Relaxed structures: Fm-3m Ag(110) on P63/mmc Ru(10-10)

6 cells of Ag(110) on 6 of Ru(10-10), with [001] along [1-210]; the film is strained by −0.8% and −1.5% in the plane and +1.2% along its normal. The learned potential PET-MAD placed the film on the substrate, for up to three pairs of terminations. DFT then relaxed up to 6 Å on each side of the interface, with the rest of the substrate held and the rest of the film rigid, and the same atoms of each slab alone.

The interface (Ag48Ru60), relaxed in r2SCAN+rVV10:
108
Lattice="8.0975 0 0 0 8.5338 0 0 0 35.84" pbc="T T F"
Ru 0.001 3.196 6.882
Ru 2.7 3.196 6.882
Ru 5.399 3.196 6.882
Ru 0.001 7.463 6.882
Ru 2.7 7.463 6.882
Ru 5.399 7.463 6.882
Ru 1.352 1.063 7.544
Ru 4.051 1.063 7.544
Ru 6.75 1.063 7.544
Ru 1.352 5.33 7.544
Ru 4.051 5.33 7.544
Ru 6.75 5.33 7.544
Ru 1.349 3.199 9.068
Ru 4.048 3.199 9.068
Ru 6.747 3.199 9.068
Ru 1.349 7.466 9.068
Ru 4.048 7.466 9.068
Ru 6.747 7.466 9.068
Ru 0 1.065 9.837
Ru 2.699 1.065 9.837
Ru 5.398 1.065 9.837
Ru 0 5.332 9.837
Ru 2.699 5.332 9.837
Ru 5.398 5.332 9.837
Ru 2.698 3.2 11.422
Ru 5.397 3.2 11.422
Ru 8.097 3.2 11.422
Ru 2.698 7.466 11.422
Ru 5.397 7.466 11.422
Ru 8.097 7.466 11.422
Ru 1.347 1.059 12.187
Ru 4.05 1.059 12.187
Ru 6.747 1.06 12.186
Ru 1.347 5.34 12.187
Ru 4.05 5.339 12.187
Ru 6.747 5.339 12.186
Ru 1.347 3.199 13.742
Ru 4.05 3.199 13.743
Ru 6.747 3.199 13.73
Ru 1.342 7.466 13.784
Ru 4.055 7.466 13.784
Ru 6.747 7.466 13.788
Ru 2.699 1.062 14.508
Ru 5.403 1.062 14.533
Ru 8.092 1.062 14.532
Ru 2.699 5.337 14.509
Ru 5.403 5.337 14.533
Ru 8.092 5.337 14.533
Ru 2.699 3.199 16.029
Ru 5.399 3.199 15.973
Ru 8.096 3.199 15.973
Ru 0.001 7.466 16.117
Ru 2.699 7.467 16.061
Ru 5.397 7.466 16.117
Ru 1.386 1.117 16.776
Ru 4.012 1.117 16.776
Ru 6.748 1.134 16.843
Ru 1.386 5.281 16.775
Ru 4.012 5.281 16.776
Ru 6.748 5.264 16.844
Ag 0.348 3.206 18.625
Ag 5.054 3.206 18.625
Ag 0.284 0.275 18.977
Ag 5.117 0.275 18.977
Ag 0.286 6.144 18.97
Ag 5.115 6.143 18.97
Ag 2.701 1.762 19.451
Ag 2.7 4.651 19.455
Ag 2.701 7.474 19.859
Ag 6.749 1.85 20.489
Ag 6.75 4.565 20.482
Ag 6.75 7.472 20.7
Ag 0.987 3.202 21.464
Ag 4.415 3.202 21.463
Ag 0.85 0.376 21.707
Ag 4.552 0.376 21.707
Ag 0.852 6.027 21.703
Ag 4.552 6.027 21.703
Ag 2.702 1.8 23.222
Ag 6.751 1.786 23.197
Ag 2.702 4.599 23.221
Ag 6.751 4.602 23.192
Ag 2.702 7.466 23.218
Ag 6.751 7.461 23.321
Ag 0.677 0.352 24.645
Ag 4.726 0.352 24.645
Ag 0.677 3.196 24.645
Ag 4.726 3.196 24.645
Ag 0.677 6.041 24.645
Ag 4.726 6.041 24.645
Ag 2.699 1.776 26.088
Ag 6.748 1.776 26.088
Ag 2.699 4.621 26.088
Ag 6.748 4.621 26.088
Ag 2.699 7.465 26.088
Ag 6.748 7.465 26.088
Ag 0.673 0.35 27.591
Ag 4.722 0.35 27.591
Ag 0.673 3.195 27.591
Ag 4.722 3.195 27.591
Ag 0.673 6.039 27.591
Ag 4.722 6.039 27.591
Ag 2.695 1.772 28.943
Ag 6.744 1.772 28.943
Ag 2.695 4.617 28.943
Ag 6.744 4.617 28.943
Ag 2.695 7.461 28.943
Ag 6.744 7.461 28.943

The strained slab of Fm-3m Ag(110) alone (Ag48), relaxed in r2SCAN+rVV10:
48
Lattice="8.0975 0 0 0 8.5338 0 0 0 24" pbc="T T F"
Ag 0.681 0.349 6.984
Ag 4.73 0.349 6.984
Ag 0.681 3.194 6.984
Ag 4.73 3.194 6.984
Ag 0.681 6.039 6.984
Ag 4.73 6.039 6.984
Ag 2.706 1.772 8.327
Ag 6.755 1.772 8.327
Ag 2.706 4.616 8.327
Ag 6.755 4.616 8.327
Ag 2.706 7.461 8.327
Ag 6.755 7.461 8.327
Ag 0.682 0.349 9.815
Ag 4.731 0.349 9.815
Ag 0.682 3.194 9.815
Ag 4.731 3.194 9.815
Ag 0.682 6.039 9.815
Ag 4.731 6.039 9.815
Ag 2.707 1.771 11.257
Ag 6.755 1.771 11.257
Ag 2.707 4.616 11.257
Ag 6.755 4.616 11.257
Ag 2.707 7.461 11.257
Ag 6.755 7.461 11.257
Ag 0.683 0.349 12.733
Ag 4.731 0.349 12.733
Ag 0.683 3.193 12.733
Ag 4.731 3.193 12.733
Ag 0.683 6.038 12.733
Ag 4.731 6.038 12.733
Ag 2.705 1.773 14.177
Ag 6.753 1.773 14.177
Ag 2.705 4.617 14.177
Ag 6.753 4.617 14.177
Ag 2.705 7.462 14.177
Ag 6.753 7.462 14.177
Ag 0.679 0.347 15.679
Ag 4.727 0.347 15.679
Ag 0.679 3.192 15.679
Ag 4.727 3.192 15.679
Ag 0.679 6.036 15.679
Ag 4.727 6.036 15.679
Ag 2.701 1.769 17.031
Ag 6.749 1.769 17.031
Ag 2.701 4.613 17.031
Ag 6.749 4.613 17.031
Ag 2.701 7.458 17.031
Ag 6.749 7.458 17.031
